Relaxed structures from a DFT study of interstitial O in amorphous In-Zn oxide (In:Zn = 1:5)

They can include metastable forms and reference structures, such as a clean host or a free molecule. Learned potentials proposed many of the starting structures, and made any amorphous part.

A periodic cell (In12O79Zn60), relaxed in r2SCAN:
151
Lattice="12.1805 0 0 0 12.1805 0 0 0 12.1805" pbc="T T T"
Zn 1.169 12.007 0.247
O 4.876 10.536 0.26
O 9.441 1.398 0.361
Zn 5.001 2.705 0.739
O 0.895 1.802 0.753
Zn 9.022 9.143 0.926
Zn 6.638 10.868 0.874
Zn 7.684 1.109 1.072
O 8.699 7.188 1.054
In 1.214 4.155 1.181
O 1.088 6.267 1.215
O 4.272 0.955 1.261
O 11.169 3.905 1.295
Zn 2.978 6.666 1.293
Zn 10.668 6.967 1.297
In 11.056 1.767 1.433
O 11.062 8.981 1.416
O 3.339 3.582 1.545
Zn 7.715 4.446 1.482
O 6.754 2.7 1.596
O 4.107 8.212 1.561
O 6.114 5.668 1.719
Zn 0.925 9.07 1.7
Zn 3.627 10.145 1.675
O 1.789 10.854 1.65
O 7.316 9.336 1.914
Zn 2.669 1.76 2.031
Zn 7.045 7.357 2.177
O 6.821 12.091 2.54
O 9.537 11.442 2.621
Zn 4.637 4.682 2.713
Zn 4.975 0.192 3.053
Zn 10.503 4.392 3.136
O 10.843 6.347 3.115
Zn 10.799 10.044 3.115
O 8.54 4.131 3.286
O 1.032 4.259 3.305
O 3.351 5.975 3.271
Zn 0.663 6.304 3.271
O 1.632 8.154 3.297
O 10.954 1.884 3.471
Zn 7.085 2.501 3.488
Zn 3.7 7.9 3.513
O 3.898 10.756 3.503
In 7.894 10.516 3.617
Zn 1.908 11.26 3.601
O 1.961 1.105 3.667
Zn 9.66 0.567 4.056
O 5.72 3.824 4.103
O 7.432 6.934 4.091
O 0.204 10.381 4.121
Zn 9.433 7.113 4.199
O 9.429 9.08 4.237
In 0.543 2.614 4.458
Zn 7.195 5.075 4.493
O 8.025 1.599 4.904
Zn 2.533 5.127 4.891
O 4.871 0.654 4.99
O 11.04 4.013 5.143
O 4.526 8.339 5.157
O 0.931 6.353 5.325
Zn 6.463 8.08 5.332
In 0.991 8.569 5.257
O 6.758 10.105 5.304
Zn 4.734 10.433 5.265
O 2.666 3.158 5.592
O 10.006 11.697 5.602
In 2.872 0.946 5.706
In 9.324 3.046 5.718
Zn 4.662 3.557 5.68
O 2.095 11.138 5.808
In 12.096 11.466 5.97
Zn 6.396 0.947 6.147
O 0.506 1.343 6.087
O 9.939 6.891 6.143
Zn 9.783 9.036 6.143
O 7.895 4.469 6.297
O 4.052 5.371 6.272
In 11.614 5.52 6.517
O 11.716 9.28 6.568
Zn 3.808 7.289 6.656
O 2.174 8.316 6.99
O 5.575 2.537 7.089
O 7.014 7.661 7.131
Zn 6.885 10.264 7.322
O 4.737 10.493 7.297
Zn 2.853 10.159 7.356
In 9.332 0.008 7.528
O 9.96 2.12 7.481
In 8.427 6.21 7.528
O 7.246 0.056 7.647
Zn 2.353 3.269 7.592
Zn 11.947 2.177 7.705
O 0.582 4.035 7.728
O 2.908 1.242 7.795
Zn 7.072 3.488 7.821
O 9.11 9.919 7.809
O 11.411 11.718 7.992
Zn 4.755 5.062 8.132
O 9.975 4.929 8.221
Zn 11.086 9.878 8.345
O 4.379 6.938 8.527
O 11.064 5.884 8.635
Zn 1.054 8.341 8.633
Zn 4.57 1.804 8.662
O 6.67 5.231 8.825
O 1.669 10.336 8.897
O 3.697 3.665 8.97
Zn 1.989 0.136 9.112
In 6.254 7.585 9.13
O 6.657 9.666 9.254
Zn 4.921 10.599 9.3
O 0.555 1.449 9.385
O 7.633 2.567 9.445
Zn 9.598 2.5 9.502
Zn 0.38 4.8 9.568
O 8.548 7.354 9.614
O 9.4 0.438 9.692
O 1.356 6.677 9.682
O 11.554 8.732 9.726
Zn 8.541 9.454 9.685
Zn 11.403 0.1 9.847
O 5.144 0.365 9.849
Zn 7.165 0.611 9.796
Zn 3.21 7.229 10.021
Zn 10.452 7.191 9.979
O 3.934 9.08 10.288
O 11.027 3.397 10.418
Zn 6.976 4.036 10.511
Zn 3.363 4.288 10.793
Zn 2.259 9.967 10.77
Zn 0.5 2.427 10.993
O 2.507 11.941 11.016
O 1.466 4.103 11.194
O 6.228 7.312 11.265
O 5.25 3.88 11.41
O 9.393 9.877 11.361
Zn 8.125 6.696 11.468
Zn 0.762 6.938 11.543
Zn 4.341 0.07 11.643
O 3.527 6.137 11.633
O 11.01 6.362 11.64
Zn 11.461 9.641 11.572
O 11.605 11.621 11.632
Zn 9.361 11.867 11.579
O 7.324 12.091 11.71
Zn 10.263 4.486 11.803
O 8.293 4.736 11.801
Zn 4.966 8.654 11.934
O 1.143 8.851 11.914
Zn 5.377 5.753 12.117

A periodic cell (In12O79Zn60), relaxed in HSE06:
151
Lattice="12.1805 0 0 0 12.1805 0 0 0 12.1805" pbc="T T T"
O 4.87 10.527 0.273
Zn 1.162 12.001 0.254
O 9.454 1.369 0.397
O 0.882 1.802 0.75
Zn 5.003 2.711 0.755
Zn 9.029 9.142 0.923
Zn 6.625 10.872 0.885
O 8.709 7.191 1.043
Zn 7.69 1.095 1.093
In 1.207 4.163 1.177
O 1.084 6.265 1.209
O 4.265 0.961 1.258
O 11.169 3.915 1.281
Zn 2.968 6.67 1.282
Zn 10.674 6.974 1.296
In 11.06 1.8 1.433
O 11.06 8.987 1.429
O 3.33 3.593 1.541
Zn 7.701 4.442 1.477
O 6.757 2.689 1.606
O 4.087 8.215 1.572
O 6.106 5.674 1.712
Zn 0.919 9.08 1.704
Zn 3.64 10.153 1.71
O 1.796 10.854 1.664
O 7.322 9.331 1.909
Zn 2.663 1.771 2.022
Zn 7.071 7.346 2.177
O 6.814 12.071 2.55
Zn 4.635 4.698 2.72
O 9.516 11.423 2.652
Zn 4.979 0.223 3.072
Zn 10.514 4.391 3.139
O 10.851 6.345 3.113
Zn 10.79 10.041 3.141
O 8.546 4.145 3.272
O 0.991 4.236 3.287
O 3.315 5.955 3.273
Zn 0.672 6.29 3.27
O 1.62 8.154 3.311
O 10.956 1.886 3.46
Zn 7.092 2.542 3.502
Zn 3.675 7.866 3.515
O 3.911 10.784 3.536
In 7.883 10.494 3.608
Zn 1.902 11.271 3.61
O 1.956 1.113 3.664
Zn 9.661 0.57 4.056
O 5.728 3.861 4.109
O 7.452 6.93 4.087
O 0.204 10.373 4.139
Zn 9.453 7.112 4.208
O 9.422 9.075 4.256
In 0.537 2.6 4.448
Zn 7.223 5.076 4.503
O 8.044 1.623 4.902
Zn 2.529 5.119 4.916
O 4.864 0.832 4.953
O 4.542 8.287 5.145
O 11.035 4.001 5.157
O 0.922 6.345 5.332
Zn 6.485 8.059 5.34
In 0.971 8.556 5.256
O 6.756 10.087 5.291
Zn 4.73 10.339 5.257
O 2.655 3.159 5.584
O 10.027 11.72 5.612
In 2.873 0.958 5.694
In 9.336 3.039 5.74
Zn 4.662 3.522 5.666
O 2.088 11.171 5.803
In 12.099 11.472 5.973
Zn 6.393 0.973 6.139
O 0.499 1.348 6.076
O 9.952 6.874 6.153
Zn 9.791 9.026 6.153
O 7.919 4.46 6.306
O 4.041 5.347 6.286
In 11.618 5.504 6.511
O 11.724 9.275 6.57
Zn 3.803 7.268 6.661
O 2.176 8.32 6.963
O 5.581 2.555 7.111
O 7.029 7.622 7.131
Zn 2.836 10.168 7.331
Zn 6.88 10.289 7.309
O 4.726 10.499 7.27
In 9.34 0.008 7.528
O 9.962 2.114 7.49
In 8.439 6.196 7.527
O 7.26 0.064 7.618
Zn 2.361 3.272 7.584
Zn 11.952 2.175 7.701
O 0.586 4.038 7.725
O 2.908 1.242 7.78
Zn 7.083 3.49 7.833
O 9.114 9.925 7.807
O 11.415 11.721 7.988
Zn 4.757 5.052 8.136
O 9.978 4.944 8.242
Zn 11.081 9.885 8.336
O 4.398 6.936 8.527
O 11.055 5.869 8.618
Zn 1.057 8.351 8.62
Zn 4.561 1.802 8.66
O 6.676 5.225 8.828
O 1.682 10.339 8.887
O 3.687 3.666 8.98
Zn 1.986 0.145 9.113
In 6.27 7.568 9.121
O 6.651 9.645 9.221
Zn 4.922 10.584 9.283
O 0.554 1.453 9.387
Zn 9.595 2.486 9.505
O 7.633 2.56 9.457
Zn 0.391 4.81 9.559
O 8.555 7.351 9.612
O 9.4 0.428 9.688
O 1.364 6.693 9.676
O 11.555 8.739 9.714
Zn 8.531 9.445 9.677
Zn 11.402 0.109 9.843
O 5.14 0.351 9.844
Zn 7.159 0.616 9.814
Zn 3.224 7.226 10.014
Zn 10.464 7.192 9.959
O 3.926 9.083 10.288
O 11.019 3.392 10.42
Zn 6.976 4.03 10.515
Zn 3.363 4.285 10.807
Zn 2.256 9.973 10.764
Zn 0.494 2.44 10.992
O 2.497 11.942 11.019
O 1.461 4.11 11.2
O 6.225 7.316 11.251
O 5.252 3.879 11.418
O 9.386 9.872 11.355
Zn 8.12 6.696 11.464
Zn 0.757 6.954 11.536
Zn 4.33 0.052 11.646
O 3.531 6.142 11.632
O 11.01 6.373 11.629
Zn 11.455 9.642 11.566
O 11.609 11.614 11.619
Zn 9.362 11.864 11.577
O 7.327 12.09 11.721
Zn 10.264 4.501 11.79
O 8.29 4.739 11.8
Zn 4.945 8.649 11.935
O 1.138 8.86 11.915
Zn 5.38 5.755 12.107

A periodic cell (In12O79Zn60, charge -1, net moment 1 μB), relaxed in HSE06:
151
Lattice="12.1805 0 0 0 12.1805 0 0 0 12.1805" pbc="T T T"
Zn 1.157 11.991 0.201
O 4.909 10.524 0.318
O 9.369 1.427 0.391
O 0.895 1.808 0.713
Zn 4.958 2.716 0.726
Zn 6.681 10.858 0.913
Zn 7.591 1.164 1.102
In 1.19 4.157 1.139
O 8.691 7.124 1.062
Zn 8.981 9.079 1.077
O 4.255 0.954 1.25
O 11.15 3.903 1.198
O 1.065 6.271 1.172
Zn 10.676 6.942 1.249
In 11.064 1.768 1.322
Zn 2.965 6.628 1.29
Zn 7.699 4.46 1.459
O 11.056 8.938 1.471
O 6.682 2.747 1.63
O 3.314 3.596 1.55
O 4.059 8.197 1.557
O 1.77 10.832 1.624
O 6.078 5.658 1.723
Zn 0.9 9.059 1.657
Zn 3.61 10.134 1.673
Zn 2.645 1.759 1.992
O 7.254 9.296 2.011
Zn 7.022 7.318 2.185
O 9.509 11.368 2.603
O 6.818 12.082 2.578
Zn 4.615 4.682 2.737
Zn 4.958 0.17 3.044
Zn 10.511 4.337 3.099
O 10.829 6.304 3.079
O 8.538 4.134 3.236
O 0.915 4.227 3.229
Zn 10.788 10.013 3.167
O 3.297 5.942 3.316
Zn 0.644 6.26 3.268
O 1.608 8.113 3.272
O 10.975 1.883 3.354
Zn 7.075 2.564 3.503
Zn 3.687 7.867 3.5
O 3.869 10.741 3.502
Zn 1.906 11.266 3.574
O 1.965 1.103 3.651
In 7.901 10.5 3.652
Zn 9.661 0.587 3.934
O 5.713 3.87 4.146
O 7.445 6.913 4.083
O 0.23 10.353 4.115
Zn 9.444 7.113 4.173
O 9.454 9.069 4.306
In 0.534 2.592 4.406
Zn 7.254 5.06 4.497
O 8.031 1.584 4.843
O 4.811 0.645 4.983
Zn 2.509 5.189 5.001
O 11.005 3.922 5.133
O 4.575 8.319 5.103
In 1.004 8.538 5.207
Zn 6.535 8.114 5.304
O 6.722 10.12 5.279
Zn 4.711 10.408 5.265
O 0.845 6.311 5.359
O 10.074 11.798 5.509
O 2.647 3.181 5.575
In 2.833 0.945 5.717
Zn 4.64 3.59 5.707
In 9.342 2.917 5.755
O 2.095 11.119 5.834
In 12.093 11.45 5.929
O 0.538 1.318 6.023
Zn 6.362 0.925 6.096
O 9.821 6.818 6.128
O 7.908 4.348 6.28
Zn 9.869 8.906 6.26
O 4.009 5.377 6.366
In 11.466 5.437 6.522
O 11.804 9.222 6.579
Zn 4.054 7.331 6.688
O 2.26 8.215 6.9
O 5.522 2.496 7.069
O 6.899 7.535 7.103
Zn 6.947 10.272 7.308
O 4.715 10.391 7.307
Zn 2.821 10.084 7.374
O 10 1.953 7.48
In 8.338 6.135 7.535
In 9.35 12.02 7.458
O 7.261 0.095 7.559
Zn 2.348 3.317 7.579
O 8.925 9.895 7.588
Zn 12.001 2.05 7.686
O 0.534 3.949 7.739
O 2.84 1.273 7.807
Zn 7.031 3.38 7.811
O 11.428 11.665 7.946
O 9.774 4.614 7.968
Zn 1.109 7.371 8.128
Zn 4.787 5.103 8.21
O 11.626 6.404 8.386
Zn 11.992 9.858 8.434
O 4.522 7.005 8.59
Zn 4.525 1.802 8.657
O 6.684 5.086 8.792
O 1.646 10.398 8.878
O 3.683 3.687 8.969
Zn 1.955 0.18 9.159
Zn 9.633 2.913 9.195
In 6.404 7.725 9.166
O 6.783 9.755 9.303
Zn 5.001 10.603 9.279
O 0.411 1.356 9.446
O 7.749 2.506 9.427
Zn 0.314 4.868 9.511
O 8.55 7.143 9.517
Zn 8.874 9.83 9.618
Zn 10.501 7.266 9.732
O 9.216 12.037 9.66
Zn 11.2 0.034 9.841
O 5.16 0.371 9.809
Zn 7.221 0.551 9.753
O 1.586 6.612 9.806
O 10.914 9.135 9.789
Zn 3.365 7.294 10.097
O 11.047 3.563 10.309
O 3.96 9.154 10.329
Zn 6.998 3.954 10.49
Zn 2.223 9.94 10.724
Zn 3.354 4.327 10.788
Zn 0.486 2.475 10.931
O 2.534 11.922 11.016
O 1.468 4.093 11.193
O 6.272 7.331 11.273
O 5.265 3.856 11.382
Zn 8.197 6.703 11.422
O 10.969 6.44 11.508
Zn 0.72 6.992 11.513
Zn 4.402 0.027 11.63
O 9.165 9.949 11.613
O 3.6 6.123 11.676
Zn 11.267 9.718 11.661
O 11.54 11.705 11.688
Zn 9.219 11.882 11.706
O 7.168 0.022 11.767
Zn 10.249 4.556 11.76
O 8.278 4.722 11.779
O 1.008 8.909 11.836
Zn 5.012 8.665 11.967
Zn 5.449 5.731 12.081

A periodic cell (In12O79Zn60, charge -2), relaxed in r2SCAN:
151
Lattice="12.1805 0 0 0 12.1805 0 0 0 12.1805" pbc="T T T"
Zn 1.193 11.995 0.187
O 9.348 1.458 0.338
O 4.938 10.519 0.323
O 0.929 1.796 0.708
Zn 4.979 2.681 0.722
Zn 6.705 10.875 0.931
Zn 7.608 1.185 1.126
O 8.674 7.13 1.058
Zn 8.986 9.077 1.099
O 11.155 3.85 1.221
In 1.182 4.135 1.153
O 1.068 6.264 1.176
Zn 10.667 6.935 1.239
O 4.268 0.93 1.26
In 11.073 1.657 1.293
Zn 2.973 6.623 1.301
Zn 7.7 4.477 1.446
O 3.316 3.57 1.515
O 4.084 8.193 1.549
O 11.051 8.951 1.471
O 6.688 2.758 1.647
O 1.778 10.83 1.617
O 6.071 5.668 1.72
Zn 0.903 9.052 1.667
Zn 3.613 10.127 1.653
Zn 2.65 1.74 1.995
O 7.268 9.332 2.032
Zn 6.977 7.357 2.155
O 9.553 11.474 2.623
O 6.839 12.116 2.603
Zn 4.584 4.652 2.683
Zn 4.969 0.165 3.049
O 10.814 6.275 3.049
Zn 10.462 4.288 3.106
O 8.496 4.18 3.215
Zn 10.801 10.074 3.152
O 11.012 1.86 3.323
O 1.009 4.242 3.269
O 3.329 5.956 3.308
Zn 0.614 6.251 3.271
O 1.615 8.098 3.256
Zn 7.123 2.583 3.532
Zn 3.71 7.883 3.5
O 3.877 10.729 3.483
Zn 1.924 11.259 3.577
O 1.979 1.095 3.657
In 7.957 10.552 3.686
Zn 9.657 0.69 4.031
O 7.423 6.954 4.041
O 5.644 3.819 4.083
Zn 9.429 7.105 4.134
O 0.25 10.35 4.103
O 9.478 9.072 4.267
In 0.513 2.598 4.422
Zn 7.126 5.109 4.418
O 8.067 1.671 4.935
O 4.834 0.55 5.017
Zn 2.484 5.163 4.953
O 10.982 3.915 5.092
O 4.588 8.352 5.102
In 0.998 8.512 5.207
Zn 6.555 8.137 5.304
O 6.742 10.138 5.295
Zn 4.73 10.459 5.272
O 0.83 6.299 5.353
O 10.049 11.718 5.492
O 2.648 3.168 5.595
In 2.842 0.944 5.728
Zn 4.648 3.62 5.701
O 2.115 11.103 5.844
In 12.091 11.428 5.939
O 0.539 1.298 6.035
In 9.272 3.132 5.992
Zn 6.397 0.948 6.098
O 9.824 6.844 6.078
O 7.591 4.415 6.187
Zn 9.856 8.893 6.244
O 3.984 5.385 6.358
In 11.437 5.42 6.566
O 11.796 9.233 6.576
Zn 4.069 7.338 6.664
O 2.281 8.221 6.895
O 5.47 2.468 7.061
O 6.928 7.514 7.084
Zn 6.941 10.257 7.325
O 4.739 10.375 7.328
Zn 2.845 10.081 7.387
O 10.034 1.874 7.506
In 8.359 6.054 7.482
In 9.351 12.005 7.455
O 7.25 0.086 7.579
Zn 2.346 3.314 7.59
O 8.921 9.872 7.591
Zn 12.007 2.03 7.704
O 9.753 4.515 7.724
O 2.823 1.257 7.831
Zn 6.934 3.429 7.812
O 0.538 3.932 7.763
O 11.435 11.627 7.976
Zn 4.742 5.116 8.216
Zn 1.161 7.4 8.156
O 11.683 6.473 8.385
Zn 11.99 9.814 8.45
O 4.503 7.023 8.576
Zn 4.513 1.785 8.668
O 6.63 5.117 8.847
O 1.65 10.358 8.893
O 3.68 3.674 8.982
Zn 9.66 3.058 9.098
In 6.435 7.664 9.145
Zn 1.952 0.147 9.168
O 6.793 9.72 9.323
Zn 5.015 10.581 9.301
O 7.764 2.539 9.371
O 0.411 1.327 9.469
Zn 0.3 4.896 9.511
O 8.575 7.099 9.509
Zn 8.866 9.819 9.628
Zn 7.231 0.585 9.712
Zn 10.511 7.255 9.716
O 9.191 11.997 9.673
O 5.179 0.363 9.798
O 1.617 6.607 9.835
O 10.893 9.142 9.823
Zn 11.17 0.038 9.859
Zn 3.389 7.293 10.123
O 11.06 3.593 10.305
O 3.973 9.153 10.35
Zn 7.012 3.941 10.493
Zn 2.23 9.919 10.746
Zn 3.357 4.312 10.807
Zn 0.488 2.49 10.916
O 2.575 11.903 11.013
O 1.47 4.099 11.196
O 6.292 7.318 11.276
O 5.276 3.831 11.386
Zn 8.231 6.697 11.41
O 10.967 6.432 11.515
Zn 0.72 6.981 11.521
Zn 4.46 0.028 11.627
O 9.141 9.97 11.64
O 3.619 6.106 11.69
Zn 11.258 9.738 11.685
O 11.541 11.736 11.731
Zn 9.159 11.896 11.702
O 7.111 0.066 11.775
Zn 10.259 4.524 11.79
O 8.29 4.713 11.777
O 0.997 8.907 11.845
Zn 5.063 8.664 11.967
Zn 5.473 5.713 12.067

A periodic cell (In12O79Zn60, charge -2), relaxed in HSE06:
151
Lattice="12.1805 0 0 0 12.1805 0 0 0 12.1805" pbc="T T T"
Zn 1.165 11.989 0.193
O 4.93 10.52 0.321
O 9.376 1.439 0.369
O 0.902 1.795 0.712
Zn 4.982 2.691 0.743
Zn 6.693 10.88 0.925
O 8.685 7.132 1.048
Zn 7.62 1.169 1.13
Zn 8.988 9.08 1.087
O 11.154 3.877 1.223
In 1.182 4.145 1.153
O 1.068 6.261 1.176
Zn 10.674 6.948 1.243
O 4.257 0.939 1.257
In 11.07 1.721 1.323
Zn 2.967 6.63 1.297
Zn 7.685 4.469 1.442
O 3.311 3.58 1.523
O 11.048 8.957 1.48
O 4.068 8.199 1.554
O 1.774 10.831 1.622
O 6.698 2.741 1.652
O 6.066 5.669 1.718
Zn 0.892 9.062 1.671
Zn 3.614 10.134 1.662
Zn 2.643 1.75 1.992
O 7.27 9.325 2.016
Zn 7.007 7.344 2.157
O 9.526 11.457 2.65
O 6.828 12.098 2.601
Zn 4.58 4.667 2.7
Zn 4.965 0.168 3.054
Zn 10.468 4.317 3.121
O 10.823 6.29 3.057
O 8.501 4.19 3.207
Zn 10.789 10.074 3.173
O 11.014 1.853 3.339
O 0.98 4.221 3.256
O 3.305 5.952 3.317
Zn 0.626 6.242 3.275
O 1.605 8.1 3.271
Zn 7.132 2.608 3.54
Zn 3.693 7.876 3.505
O 3.876 10.732 3.491
Zn 1.921 11.266 3.58
O 1.98 1.103 3.659
In 7.935 10.528 3.666
Zn 9.652 0.678 4.038
O 7.431 6.954 4.043
O 5.65 3.836 4.09
O 0.249 10.348 4.112
Zn 9.437 7.112 4.151
O 9.464 9.073 4.277
In 0.509 2.591 4.418
Zn 7.144 5.11 4.425
O 8.078 1.686 4.936
O 4.828 0.575 5.016
Zn 2.486 5.167 4.985
O 10.979 3.915 5.101
O 4.597 8.336 5.097
In 0.982 8.504 5.207
Zn 6.559 8.129 5.312
O 6.744 10.132 5.286
Zn 4.735 10.444 5.27
O 0.823 6.292 5.363
O 10.072 11.731 5.506
O 2.66 3.168 5.596
In 2.842 0.951 5.724
Zn 4.655 3.614 5.706
O 2.108 11.126 5.839
In 12.1 11.436 5.935
O 0.544 1.305 6.026
In 9.282 3.129 5.995
Zn 6.398 0.955 6.098
O 9.826 6.84 6.091
O 7.613 4.406 6.189
Zn 9.862 8.899 6.247
O 3.989 5.382 6.367
In 11.43 5.415 6.567
O 11.802 9.233 6.569
Zn 4.073 7.338 6.668
O 2.276 8.216 6.877
O 5.48 2.473 7.071
O 6.939 7.494 7.087
Zn 6.951 10.27 7.319
O 4.726 10.372 7.321
Zn 2.829 10.081 7.367
O 10.03 1.878 7.504
In 8.364 6.045 7.483
In 9.358 12.009 7.452
O 7.264 0.087 7.568
Zn 2.352 3.304 7.592
O 8.928 9.886 7.587
Zn 12.005 2.03 7.695
O 9.753 4.514 7.721
O 2.828 1.254 7.822
Zn 6.947 3.427 7.817
O 0.544 3.93 7.755
O 11.443 11.641 7.96
Zn 1.175 7.366 8.137
Zn 4.744 5.116 8.223
O 11.689 6.463 8.373
Zn 11.984 9.83 8.438
O 4.521 7.026 8.578
Zn 4.512 1.777 8.665
O 6.633 5.107 8.844
O 1.648 10.363 8.881
O 3.679 3.675 8.989
Zn 9.656 3.059 9.095
In 6.449 7.66 9.138
Zn 1.938 0.152 9.163
O 6.792 9.706 9.304
Zn 5.018 10.571 9.29
O 7.764 2.537 9.381
O 0.41 1.341 9.465
Zn 0.295 4.887 9.499
O 8.574 7.081 9.501
Zn 8.872 9.832 9.62
Zn 7.239 0.582 9.728
Zn 10.511 7.25 9.703
O 9.2 12 9.664
Zn 11.179 0.039 9.843
O 5.176 0.355 9.808
O 1.622 6.6 9.826
O 10.898 9.13 9.802
Zn 3.395 7.289 10.114
O 11.056 3.597 10.305
O 3.961 9.153 10.351
Zn 7.006 3.938 10.494
Zn 2.219 9.923 10.732
Zn 3.354 4.311 10.816
Zn 0.474 2.493 10.923
O 2.547 11.905 11.015
O 1.47 4.091 11.213
O 6.286 7.32 11.265
O 5.275 3.834 11.398
Zn 8.22 6.692 11.407
O 10.972 6.439 11.511
Zn 0.726 6.98 11.514
Zn 4.42 0.018 11.627
O 9.153 9.958 11.627
O 3.616 6.112 11.69
Zn 11.259 9.72 11.666
O 11.54 11.706 11.695
Zn 9.197 11.89 11.699
O 7.155 0.053 11.777
Zn 10.261 4.542 11.781
O 8.287 4.713 11.776
O 1 8.901 11.846
Zn 5.041 8.662 11.965
Zn 5.466 5.72 12.067
